Relaxed structures from a DFT study of Ti on Cu's site at the extrinsic stacking fault on (111) in Cu (Fm-3m)

They can include metastable forms and reference structures, such as a clean host or a free molecule. Learned potentials proposed many of the starting structures, and made any amorphous part.

A guest at one site (Cu155Ti), relaxed in r2SCAN:
156
Lattice="7.5852 -4.3793 0 0 8.7586 0 0 0 26.8477" pbc="T T T"
Cu 5.057 -2.92 2.056
Cu 1.264 -0.729 2.053
Cu 3.793 -0.729 2.053
Cu 6.321 -0.73 2.053
Cu 0 1.459 2.053
Cu 2.528 1.46 2.057
Cu 5.056 1.459 2.053
Cu 1.265 3.649 2.053
Cu 3.792 3.649 2.053
Cu 6.321 3.649 2.053
Cu 0 5.839 2.056
Cu 2.528 5.839 2.053
Cu 6.322 -3.648 4.114
Cu 2.528 -1.459 4.115
Cu 5.055 -1.459 4.114
Cu 1.263 0.729 4.115
Cu 3.794 0.729 4.115
Cu 6.32 0.731 4.114
Cu 0.001 2.919 4.115
Cu 2.528 2.921 4.115
Cu 5.056 2.919 4.115
Cu 1.264 5.107 4.114
Cu 3.793 5.107 4.114
Cu 0.002 7.299 4.114
Cu 6.318 -2.187 6.175
Cu 0.002 0.001 6.175
Cu 2.528 0 6.176
Cu 5.055 0.001 6.175
Cu 7.581 0.002 6.175
Cu 1.264 2.19 6.176
Cu 3.793 2.19 6.176
Cu 6.324 2.192 6.175
Cu 2.528 4.377 6.175
Cu 5.061 4.381 6.175
Cu 1.265 6.565 6.175
Cu 3.792 6.565 6.175
Cu 5.057 -2.92 8.243
Cu 7.577 -2.916 8.228
Cu 3.794 -0.738 8.228
Cu 6.318 -0.728 8.244
Cu 2.528 1.46 8.237
Cu 5.065 1.463 8.228
Cu 1.258 3.655 8.228
Cu 3.799 3.655 8.228
Cu 6.323 3.651 8.244
Cu 0 5.839 8.243
Cu 2.528 5.836 8.244
Cu 1.263 8.02 8.228
Cu 5.067 -1.465 10.311
Cu 2.528 -1.445 10.312
Cu 1.241 0.717 10.281
Cu 3.816 0.717 10.281
Cu 6.33 0.723 10.311
Cu 0.012 2.912 10.312
Cu 2.528 2.946 10.281
Cu 5.044 2.912 10.312
Cu 7.575 2.915 10.311
Cu 1.265 5.121 10.311
Cu 3.792 5.121 10.311
Cu 6.311 5.103 10.311
Cu 5.057 -2.92 12.387
Cu 7.549 -2.92 12.387
Cu 3.811 -0.761 12.387
Cu 6.321 -0.73 12.387
Ti 2.528 1.46 12.387
Cu 5.093 1.46 12.387
Cu 6.321 3.649 12.387
Cu 1.246 3.681 12.387
Cu 3.811 3.681 12.387
Cu 0 5.839 12.387
Cu 2.528 5.839 12.387
Cu 1.246 7.998 12.387
Cu 6.311 -2.183 14.462
Cu 0.012 0.007 14.461
Cu 2.528 -0.027 14.492
Cu 5.044 0.007 14.461
Cu 7.575 0.005 14.462
Cu 1.241 2.203 14.492
Cu 3.816 2.203 14.492
Cu 6.33 2.196 14.462
Cu 2.528 4.365 14.461
Cu 5.067 4.384 14.462
Cu 1.265 6.558 14.462
Cu 3.792 6.558 14.462
Cu 5.057 -2.92 16.53
Cu 7.577 -2.923 16.545
Cu 3.799 -0.735 16.545
Cu 6.323 -0.731 16.529
Cu 2.528 1.46 16.536
Cu 5.065 1.457 16.545
Cu 6.318 3.648 16.529
Cu 1.263 3.658 16.545
Cu 3.794 3.658 16.545
Cu 0 5.839 16.53
Cu 2.528 5.842 16.529
Cu 1.258 8.023 16.545
Cu 2.528 -1.458 18.598
Cu 5.061 -1.462 18.598
Cu 1.264 0.73 18.597
Cu 3.793 0.73 18.597
Cu 6.324 0.727 18.598
Cu 0.002 2.919 18.598
Cu 2.528 2.92 18.597
Cu 5.055 2.919 18.598
Cu 7.581 2.918 18.598
Cu 1.265 5.113 18.598
Cu 3.792 5.113 18.598
Cu 6.318 5.107 18.598
Cu 3.793 -2.188 20.659
Cu 6.322 -2.191 20.659
Cu 0.001 0.001 20.658
Cu 2.528 -0.001 20.658
Cu 5.056 0.001 20.658
Cu 1.263 2.19 20.658
Cu 3.794 2.19 20.658
Cu 6.32 2.188 20.659
Cu 0.002 4.379 20.659
Cu 2.528 4.378 20.658
Cu 5.055 4.379 20.659
Cu 1.264 6.571 20.659
Cu 5.057 -2.92 22.717
Cu 1.265 -0.73 22.72
Cu 3.792 -0.73 22.72
Cu 6.321 -0.73 22.72
Cu 0 1.46 22.72
Cu 2.528 1.46 22.716
Cu 5.056 1.46 22.72
Cu 1.264 3.649 22.72
Cu 3.793 3.649 22.72
Cu 6.321 3.65 22.72
Cu 0 5.839 22.717
Cu 2.528 5.839 22.72
Cu 6.32 -3.649 24.779
Cu 2.528 -1.459 24.782
Cu 5.057 -1.461 24.779
Cu 1.265 0.73 24.779
Cu 3.792 0.73 24.779
Cu 6.322 0.731 24.779
Cu 0.001 2.919 24.782
Cu 2.528 2.919 24.779
Cu 5.056 2.919 24.782
Cu 1.263 5.109 24.779
Cu 3.794 5.109 24.779
Cu 0 7.298 24.779
Cu 3.794 -2.19 26.841
Cu 6.32 -2.19 26.841
Cu 0.001 0 26.838
Cu 2.528 0.001 26.842
Cu 5.056 0 26.838
Cu 1.265 2.189 26.842
Cu 3.792 2.189 26.842
Cu 6.322 2.189 26.841
Cu 0 4.38 26.841
Cu 2.528 4.379 26.838
Cu 5.057 4.38 26.841
Cu 1.263 6.569 26.841

A guest at one site (Cu155Ti), relaxed in r2SCAN:
156
Lattice="7.5852 -4.3793 0 0 8.7586 0 0 0 26.8477" pbc="T T T"
Cu 7.583 -2.918 2.048
Cu 3.789 -0.728 2.049
Cu 2.53 1.461 2.048
Cu 1.264 3.646 2.049
Cu 6.324 3.651 2.049
Cu 1.264 8.026 2.048
Cu 5.057 -2.92 2.05
Cu 6.322 -0.73 2.05
Cu 5.057 1.459 2.05
Cu 3.792 3.65 2.05
Cu 0 5.84 2.05
Cu 2.529 5.84 2.05
Cu 6.32 -3.648 4.111
Cu 5.05 -1.456 4.104
Cu 7.583 -1.459 4.111
Cu 1.264 0.73 4.101
Cu 3.794 0.731 4.111
Cu 6.321 0.73 4.115
Cu 2.53 2.92 4.111
Cu 5.064 2.923 4.104
Cu 1.264 5.101 4.104
Cu 3.793 5.109 4.115
Cu 0.001 7.297 4.111
Cu 2.528 7.297 4.111
Cu 3.787 -2.186 6.18
Cu 6.306 -2.181 6.159
Cu 0 0 6.162
Cu 2.528 0 6.162
Cu 5.051 0.003 6.18
Cu 1.264 2.19 6.162
Cu 3.808 2.198 6.159
Cu 6.326 2.193 6.18
Cu 0 4.373 6.18
Cu 2.528 4.373 6.18
Cu 5.063 4.382 6.18
Cu 1.264 6.552 6.159
Cu 5.045 -2.909 8.238
Cu 7.565 -2.908 8.205
Cu 6.306 -0.725 8.238
Cu 2.548 1.471 8.205
Cu 5.068 1.471 8.238
Cu 3.808 3.654 8.238
Cu 0.004 5.823 8.238
Cu 2.525 5.823 8.238
Cu 1.264 8.006 8.205
Cu 3.775 -0.72 8.254
Cu 1.264 3.629 8.254
Cu 6.338 3.659 8.254
Cu 5.048 -1.455 10.319
Cu 7.555 -1.435 10.32
Ti 1.264 0.73 10.318
Cu 3.829 0.744 10.32
Cu 6.321 0.73 10.319
Cu 2.559 2.944 10.32
Cu 5.065 2.925 10.319
Cu 7.579 2.881 10.32
Cu 1.264 5.099 10.319
Cu 3.793 5.109 10.319
Cu 6.285 5.123 10.32
Cu 2.534 7.261 10.32
Cu 5.045 -2.908 12.398
Cu 7.566 -2.908 12.431
Cu 3.774 -0.719 12.384
Cu 6.305 -0.725 12.398
Cu 2.548 1.471 12.431
Cu 5.069 1.472 12.398
Cu 1.264 3.628 12.384
Cu 3.809 3.654 12.398
Cu 6.339 3.66 12.384
Cu 0.004 5.823 12.398
Cu 2.524 5.823 12.398
Cu 1.264 8.006 12.431
Cu 3.787 -2.187 14.462
Cu 6.306 -2.181 14.483
Cu 0.001 0 14.478
Cu 2.528 0 14.478
Cu 5.052 0.003 14.462
Cu 1.264 2.189 14.478
Cu 3.808 2.198 14.483
Cu 6.326 2.192 14.462
Cu 0 4.373 14.462
Cu 2.529 4.373 14.462
Cu 5.062 4.382 14.462
Cu 1.264 6.551 14.483
Cu 7.584 -2.919 16.537
Cu 3.794 -0.731 16.535
Cu 6.321 -0.725 16.537
Cu 2.53 1.461 16.537
Cu 5.061 1.457 16.537
Cu 7.581 1.458 16.537
Cu 6.319 3.648 16.535
Cu 1.264 3.651 16.535
Cu 3.792 3.654 16.537
Cu 2.532 5.837 16.537
Cu 5.053 5.837 16.537
Cu 1.264 8.027 16.537
Cu 6.321 -3.649 18.596
Cu 2.528 -1.46 18.596
Cu 5.058 -1.46 18.592
Cu 1.264 0.73 18.594
Cu 3.793 0.73 18.596
Cu 6.321 0.73 18.601
Cu 0 2.92 18.596
Cu 2.528 2.92 18.596
Cu 5.056 2.919 18.592
Cu 1.264 5.11 18.592
Cu 3.793 5.109 18.601
Cu 0 7.299 18.596
Cu 3.793 -2.189 20.656
Cu 6.32 -2.189 20.657
Cu 0.001 0 20.656
Cu 2.528 0 20.656
Cu 5.057 -0.001 20.656
Cu 1.264 2.189 20.656
Cu 3.793 2.19 20.657
Cu 6.32 2.19 20.656
Cu 0.001 4.38 20.656
Cu 2.527 4.38 20.656
Cu 5.057 4.378 20.656
Cu 1.264 6.568 20.657
Cu 1.264 -0.73 22.716
Cu 3.792 -0.729 22.715
Cu 6.322 -0.729 22.716
Cu 0 1.46 22.716
Cu 2.529 1.46 22.716
Cu 5.057 1.459 22.716
Cu 7.584 1.46 22.716
Cu 1.264 3.649 22.715
Cu 6.322 3.65 22.715
Cu 3.792 3.651 22.716
Cu 2.53 5.839 22.716
Cu 5.056 5.838 22.716
Cu 6.321 -3.65 24.777
Cu 2.529 -1.459 24.777
Cu 5.056 -1.459 24.773
Cu 1.264 0.73 24.776
Cu 3.792 0.729 24.777
Cu 6.321 0.73 24.779
Cu 0.001 2.92 24.777
Cu 2.528 2.92 24.777
Cu 5.057 2.92 24.773
Cu 1.264 5.109 24.773
Cu 3.793 5.109 24.779
Cu 0 7.299 24.777
Cu 3.794 -2.189 26.837
Cu 6.32 -2.189 26.834
Cu 0 0 26.836
Cu 2.528 0 26.836
Cu 5.057 -0.001 26.837
Cu 1.264 2.189 26.836
Cu 3.793 2.19 26.834
Cu 6.32 2.19 26.837
Cu 0.001 4.38 26.837
Cu 2.527 4.38 26.837
Cu 5.057 4.378 26.837
Cu 1.264 6.568 26.834

A guest at one site (Cu155Ti), relaxed in r2SCAN:
156
Lattice="7.5852 -4.3793 0 0 8.7586 0 0 0 26.8477" pbc="T T T"
Cu 6.314 -0.726 2.042
Cu 2.528 1.46 2.041
Cu 6.328 3.653 2.042
Cu 2.528 5.831 2.042
Cu 5.057 -2.92 2.05
Cu 7.584 -2.918 2.05
Cu 3.792 -0.731 2.05
Cu 5.058 1.461 2.05
Cu 1.263 3.649 2.05
Cu 3.794 3.649 2.05
Cu 0 5.839 2.05
Cu 1.265 8.027 2.05
Cu 6.325 -3.647 4.116
Cu 5.053 -1.458 4.116
Cu 7.571 -1.451 4.098
Cu 1.265 0.73 4.103
Cu 3.792 0.73 4.103
Cu 6.317 0.732 4.116
Cu 2.528 2.919 4.103
Cu 5.071 2.928 4.098
Cu 1.264 5.105 4.116
Cu 3.793 5.105 4.116
Cu 0.004 7.301 4.116
Cu 2.528 7.282 4.098
Cu 2.528 -0.022 6.149
Cu 1.245 2.201 6.149
Cu 3.812 2.201 6.149
Cu 6.312 -2.183 6.178
Cu 0.01 0.006 6.185
Cu 5.047 0.006 6.185
Cu 7.575 0.005 6.178
Cu 6.33 2.197 6.178
Cu 2.528 4.368 6.185
Cu 5.067 4.384 6.178
Cu 1.266 6.558 6.178
Cu 3.791 6.558 6.178
Cu 5.057 -2.92 8.248
Cu 0 5.839 8.248
Cu 7.55 -2.919 8.25
Cu 3.81 -0.761 8.25
Cu 6.321 -0.73 8.25
Ti 2.528 1.46 8.261
Cu 5.092 1.46 8.25
Cu 6.321 3.649 8.25
Cu 1.246 3.68 8.25
Cu 3.811 3.68 8.25
Cu 2.528 5.839 8.25
Cu 1.247 7.998 8.25
Cu 5.066 -1.465 10.327
Cu 2.528 -1.447 10.326
Cu 6.331 0.724 10.327
Cu 0.011 2.913 10.326
Cu 5.045 2.913 10.326
Cu 7.575 2.914 10.327
Cu 1.264 5.12 10.327
Cu 3.792 5.12 10.327
Cu 6.311 5.104 10.327
Cu 1.241 0.716 10.359
Cu 3.816 0.716 10.359
Cu 2.528 2.947 10.359
Cu 5.057 -2.92 12.393
Cu 7.577 -2.916 12.409
Cu 3.794 -0.739 12.409
Cu 6.318 -0.728 12.392
Cu 2.528 1.46 12.4
Cu 5.065 1.463 12.409
Cu 1.257 3.655 12.409
Cu 3.8 3.655 12.409
Cu 6.324 3.651 12.392
Cu 0 5.839 12.393
Cu 2.528 5.836 12.392
Cu 1.263 8.02 12.409
Cu 6.317 -2.186 14.466
Cu 0.002 0.001 14.465
Cu 2.528 0 14.464
Cu 5.054 0.001 14.465
Cu 7.58 0.002 14.466
Cu 1.264 2.19 14.464
Cu 3.793 2.19 14.464
Cu 6.325 2.193 14.466
Cu 2.528 4.377 14.465
Cu 5.062 4.381 14.466
Cu 1.265 6.564 14.466
Cu 3.792 6.564 14.466
Cu 5.057 -2.92 16.534
Cu 1.265 -0.73 16.531
Cu 3.792 -0.73 16.531
Cu 6.32 -0.729 16.529
Cu 0 1.46 16.531
Cu 2.528 1.46 16.531
Cu 5.057 1.46 16.531
Cu 1.264 3.649 16.531
Cu 3.793 3.649 16.531
Cu 6.322 3.65 16.529
Cu 0 5.839 16.534
Cu 2.528 5.838 16.529
Cu 6.321 -3.65 18.591
Cu 5.057 -1.459 18.591
Cu 7.584 -1.459 18.591
Cu 1.264 0.73 18.591
Cu 3.793 0.73 18.591
Cu 6.321 0.729 18.591
Cu 2.528 2.92 18.591
Cu 5.058 2.92 18.591
Cu 1.265 5.109 18.591
Cu 3.792 5.109 18.591
Cu -0.001 7.299 18.591
Cu 2.528 7.298 18.591
Cu 3.794 -2.189 20.652
Cu 6.321 -2.191 20.652
Cu 0 0 20.651
Cu 2.528 0 20.651
Cu 5.056 0 20.651
Cu 1.264 2.19 20.651
Cu 3.793 2.19 20.651
Cu 6.321 2.188 20.652
Cu 0.001 4.38 20.652
Cu 2.528 4.379 20.651
Cu 5.056 4.38 20.652
Cu 1.263 6.569 20.652
Cu 5.057 -2.92 22.715
Cu 1.264 -0.729 22.713
Cu 3.793 -0.729 22.713
Cu 6.321 -0.73 22.709
Cu 0 1.459 22.713
Cu 2.528 1.46 22.71
Cu 5.057 1.459 22.713
Cu 1.265 3.65 22.713
Cu 3.792 3.65 22.713
Cu 6.321 3.649 22.709
Cu 0 5.839 22.715
Cu 2.528 5.839 22.709
Cu 2.528 -1.46 24.771
Cu 5.058 -1.459 24.774
Cu 1.265 0.731 24.772
Cu 3.791 0.731 24.772
Cu 6.321 0.729 24.774
Cu -0.001 2.92 24.771
Cu 2.528 2.918 24.772
Cu 5.057 2.92 24.771
Cu 7.584 2.92 24.774
Cu 1.265 5.11 24.774
Cu 3.791 5.11 24.774
Cu 6.321 5.108 24.774
Cu 3.793 -2.189 26.835
Cu 6.321 -2.19 26.835
Cu 0.003 0.002 26.833
Cu 2.528 -0.002 26.834
Cu 5.053 0.002 26.833
Cu 1.263 2.191 26.834
Cu 3.794 2.191 26.834
Cu 6.321 2.189 26.835
Cu 0 4.379 26.835
Cu 2.528 4.375 26.833
Cu 5.056 4.379 26.835
Cu 1.264 6.569 26.835

A guest at one site (Cu155Ti), relaxed in r2SCAN:
156
Lattice="7.5852 -4.3793 0 0 8.7586 0 0 0 26.8477" pbc="T T T"
Cu 5.057 -2.92 2.059
Cu 7.55 -2.919 2.059
Cu 3.81 -0.76 2.059
Cu 6.321 -0.73 2.059
Ti 2.528 1.46 2.059
Cu 5.092 1.46 2.059
Cu 6.321 3.649 2.059
Cu 1.247 3.68 2.059
Cu 3.81 3.68 2.059
Cu 0 5.839 2.059
Cu 2.528 5.839 2.059
Cu 1.247 7.998 2.059
Cu 5.067 -1.464 4.133
Cu 2.528 -1.448 4.126
Cu 6.33 0.723 4.133
Cu 0.01 2.914 4.126
Cu 5.047 2.914 4.126
Cu 7.574 2.915 4.133
Cu 1.265 5.121 4.133
Cu 3.791 5.121 4.133
Cu 6.312 5.102 4.133
Cu 1.244 0.718 4.164
Cu 3.813 0.718 4.164
Cu 2.528 2.943 4.164
Cu 3.793 -2.185 6.195
Cu 6.325 -2.192 6.195
Cu 2.528 0.001 6.208
Cu 5.072 -0.009 6.213
Cu 1.265 2.189 6.208
Cu 3.792 2.189 6.208
Cu 6.317 2.187 6.195
Cu 0.004 4.377 6.195
Cu 2.528 4.397 6.213
Cu 5.053 4.377 6.195
Cu 7.57 4.371 6.213
Cu 1.264 6.574 6.195
Cu 5.057 -2.92 8.259
Cu 7.584 -2.921 8.259
Cu 3.794 -0.73 8.259
Cu 6.328 -0.734 8.268
Cu 2.528 1.46 8.268
Cu 5.058 1.458 8.259
Cu 6.314 3.645 8.268
Cu 1.265 3.651 8.259
Cu 3.792 3.651 8.259
Cu 0 5.839 8.259
Cu 2.528 5.847 8.268
Cu 1.262 8.029 8.259
Cu 6.321 -3.65 10.327
Cu 2.528 -1.455 10.329
Cu 5.057 -1.459 10.327
Cu 1.263 0.729 10.327
Cu 3.794 0.729 10.327
Cu 6.32 0.73 10.327
Cu 0.004 2.917 10.329
Cu 2.528 2.921 10.327
Cu 5.053 2.917 10.329
Cu 1.265 5.109 10.327
Cu 3.792 5.109 10.327
Cu 0 7.299 10.327
Cu 5.057 -2.92 12.39
Cu 1.263 -0.729 12.393
Cu 3.794 -0.729 12.393
Cu 6.323 -0.731 12.392
Cu 0 1.459 12.393
Cu 2.528 1.46 12.388
Cu 5.057 1.459 12.393
Cu 1.265 3.65 12.393
Cu 3.792 3.65 12.393
Cu 6.319 3.648 12.392
Cu 0 5.839 12.39
Cu 2.528 5.841 12.392
Cu 3.794 -2.189 14.456
Cu 6.32 -2.191 14.456
Cu -0.001 0 14.456
Cu 2.528 0 14.455
Cu 5.057 0 14.456
Cu 1.264 2.19 14.455
Cu 3.793 2.19 14.455
Cu 6.321 2.188 14.456
Cu 0.001 4.38 14.456
Cu 2.528 4.38 14.456
Cu 5.056 4.38 14.456
Cu 1.263 6.569 14.456
Cu 5.057 -2.92 16.524
Cu 1.264 -0.73 16.522
Cu 3.793 -0.73 16.522
Cu 6.321 -0.73 16.519
Cu 0 1.459 16.522
Cu 2.528 1.46 16.519
Cu 5.057 1.459 16.522
Cu 1.265 3.65 16.522
Cu 3.792 3.65 16.522
Cu 6.321 3.649 16.519
Cu 0 5.839 16.524
Cu 2.528 5.839 16.519
Cu 2.528 -1.46 18.579
Cu 5.058 -1.459 18.582
Cu 1.265 0.731 18.58
Cu 3.791 0.731 18.58
Cu 6.321 0.729 18.582
Cu -0.001 2.92 18.579
Cu 2.528 2.918 18.58
Cu 5.057 2.92 18.579
Cu 7.584 2.92 18.582
Cu 1.265 5.11 18.582
Cu 3.791 5.11 18.582
Cu 6.321 5.108 18.582
Cu 3.793 -2.189 20.642
Cu 6.321 -2.19 20.642
Cu 0.003 0.002 20.64
Cu 2.528 -0.002 20.641
Cu 5.053 0.002 20.64
Cu 1.263 2.191 20.641
Cu 3.794 2.191 20.641
Cu 6.321 2.189 20.642
Cu 0 4.379 20.642
Cu 2.528 4.375 20.64
Cu 5.056 4.379 20.642
Cu 1.264 6.569 20.642
Cu 5.057 -2.92 22.705
Cu 7.584 -2.918 22.705
Cu 3.792 -0.731 22.705
Cu 6.314 -0.726 22.696
Cu 2.528 1.46 22.695
Cu 5.058 1.461 22.705
Cu 1.262 3.649 22.705
Cu 3.794 3.649 22.705
Cu 6.328 3.654 22.696
Cu 0 5.839 22.705
Cu 2.528 5.831 22.696
Cu 1.265 8.027 22.705
Cu 6.325 -3.647 24.771
Cu 5.053 -1.457 24.771
Cu 7.57 -1.451 24.752
Cu 1.265 0.73 24.758
Cu 3.792 0.73 24.758
Cu 6.317 0.732 24.771
Cu 2.528 2.919 24.758
Cu 5.072 2.928 24.752
Cu 1.264 5.104 24.771
Cu 3.793 5.104 24.771
Cu 0.004 7.301 24.771
Cu 2.528 7.281 24.752
Cu 6.311 -2.183 26.833
Cu 0.01 0.006 26.84
Cu 2.528 -0.024 26.801
Cu 5.046 0.006 26.84
Cu 7.574 0.005 26.833
Cu 1.244 2.201 26.801
Cu 3.813 2.201 26.801
Cu 6.33 2.197 26.833
Cu 2.528 4.367 26.84
Cu 5.068 4.384 26.833
Cu 1.266 6.557 26.833
Cu 3.791 6.557 26.833

A guest at one site (Cu155Ti), relaxed in r2SCAN:
156
Lattice="7.5852 -4.3793 0 0 8.7586 0 0 0 26.8477" pbc="T T T"
Cu 5.067 -2.926 2.062
Cu 1.285 -0.742 2.1
Cu 3.802 -0.737 2.069
Cu 6.322 -0.718 2.069
Cu 0 1.483 2.1
Cu 2.518 1.454 2.062
Cu 5.046 1.455 2.069
Cu 3.783 3.642 2.069
Cu 6.301 3.638 2.1
Cu 1.263 3.661 2.069
Cu 2.539 5.834 2.069
Cu 0 5.851 2.062
Cu 6.322 -3.65 4.144
Cu 2.543 -1.468 4.149
Cu 5.061 -1.462 4.13
Cu 1.264 0.73 4.144
Cu 3.788 0.727 4.13
Cu 6.321 0.735 4.13
Cu 0 2.937 4.149
Cu 2.524 2.917 4.13
Cu 5.042 2.911 4.149
Cu 1.264 5.114 4.13
Cu 3.797 5.107 4.13
Cu 0 7.3 4.144
Cu 3.8 -2.194 6.205
Cu 6.322 -2.188 6.196
Cu 0 0 6.206
Cu 2.529 -0.002 6.196
Cu 5.057 0 6.196
Cu 1.263 2.191 6.196
Cu 3.785 2.186 6.205
Cu 6.319 2.19 6.196
Cu 0 4.388 6.205
Cu 2.528 4.379 6.196
Cu 5.056 4.378 6.196
Cu 1.266 6.569 6.196
Cu 5.06 -2.921 8.26
Cu 1.266 -0.731 8.259
Cu 3.792 -0.73 8.258
Cu 6.321 -0.73 8.258
Cu 0 1.462 8.259
Cu 2.525 1.458 8.26
Cu 5.057 1.46 8.258
Cu 1.264 3.649 8.258
Cu 3.793 3.65 8.258
Cu 6.319 3.648 8.259
Cu 0 5.843 8.26
Cu 2.528 5.839 8.258
Cu 6.322 -3.65 10.325
Cu 2.529 -1.46 10.326
Cu 5.056 -1.461 10.323
Cu 1.263 0.729 10.325
Cu 3.792 0.731 10.323
Cu 6.322 0.73 10.323
Cu 0 2.921 10.326
Cu 2.529 2.919 10.323
Cu 5.056 2.919 10.326
Cu 1.263 5.109 10.323
Cu 3.793 5.11 10.323
Cu 0 7.301 10.325
Cu 5.058 -2.92 12.389
Cu 1.265 -0.73 12.388
Cu 3.793 -0.729 12.388
Cu 6.319 -0.73 12.388
Cu 0 1.46 12.388
Cu 2.527 1.459 12.389
Cu 5.058 1.458 12.388
Cu 1.266 3.649 12.388
Cu 6.321 3.649 12.388
Cu 3.792 3.651 12.388
Cu 0 5.84 12.389
Cu 2.528 5.838 12.388
Cu 3.793 -2.19 14.449
Cu 3.792 2.19 14.449
Cu 0 4.38 14.449
Cu 6.322 -2.189 14.453
Cu 0 0 14.45
Cu 2.528 -0.001 14.453
Cu 5.057 0 14.455
Cu 1.264 2.19 14.453
Cu 6.32 2.19 14.453
Cu 2.528 4.379 14.455
Cu 5.057 4.379 14.453
Cu 1.265 6.569 14.453
Cu 5.056 -2.919 16.516
Cu 1.263 -0.729 16.517
Cu 3.792 -0.731 16.519
Cu 6.322 -0.729 16.519
Cu 0 1.458 16.517
Cu 2.529 1.46 16.516
Cu 5.056 1.461 16.519
Cu 1.263 3.65 16.519
Cu 3.793 3.648 16.519
Cu 6.322 3.65 16.517
Cu 0 5.838 16.516
Cu 2.53 5.84 16.519
Cu 6.319 -3.648 18.577
Cu 2.525 -1.458 18.576
Cu 5.057 -1.46 18.578
Cu 1.266 0.731 18.577
Cu 3.792 0.73 18.578
Cu 6.321 0.73 18.578
Cu 0 2.916 18.576
Cu 2.528 2.919 18.578
Cu 5.06 2.922 18.576
Cu 1.264 5.11 18.578
Cu 3.793 5.109 18.578
Cu 0 7.297 18.577
Cu 3.786 -2.186 20.632
Cu 6.319 -2.19 20.641
Cu 0 0 20.631
Cu 2.529 0.002 20.641
Cu 5.057 0 20.641
Cu 1.266 2.19 20.641
Cu 3.8 2.194 20.632
Cu 6.322 2.188 20.641
Cu 0 4.371 20.632
Cu 2.528 4.379 20.641
Cu 5.056 4.381 20.641
Cu 1.263 6.567 20.641
Cu 5.042 -2.911 22.688
Cu 1.264 -0.73 22.693
Cu 3.789 -0.727 22.706
Cu 6.321 -0.735 22.706
Cu 0 1.459 22.693
Cu 2.543 1.468 22.688
Cu 5.061 1.462 22.706
Cu 1.264 3.645 22.706
Cu 6.322 3.65 22.693
Cu 3.797 3.652 22.706
Cu 0 5.822 22.688
Cu 2.524 5.841 22.706
Cu 6.301 -3.638 24.737
Cu 1.284 0.742 24.737
Cu 0 7.275 24.737
Cu 2.518 -1.454 24.776
Cu 5.046 -1.455 24.769
Cu 3.802 0.737 24.769
Cu 6.322 0.718 24.769
Cu 0 2.908 24.776
Cu 2.539 2.924 24.769
Cu 5.067 2.925 24.776
Cu 1.263 5.098 24.769
Cu 3.783 5.116 24.769
Cu 3.793 -2.19 26.842
Cu 6.303 -2.159 26.842
Ti 0 0 26.843
Cu 2.564 0 26.842
Cu 5.057 0 26.842
Cu 1.282 2.22 26.842
Cu 3.792 2.19 26.842
Cu 6.303 2.159 26.842
Cu 0 4.379 26.842
Cu 2.528 4.379 26.842
Cu 5.022 4.379 26.842
Cu 1.282 6.539 26.842
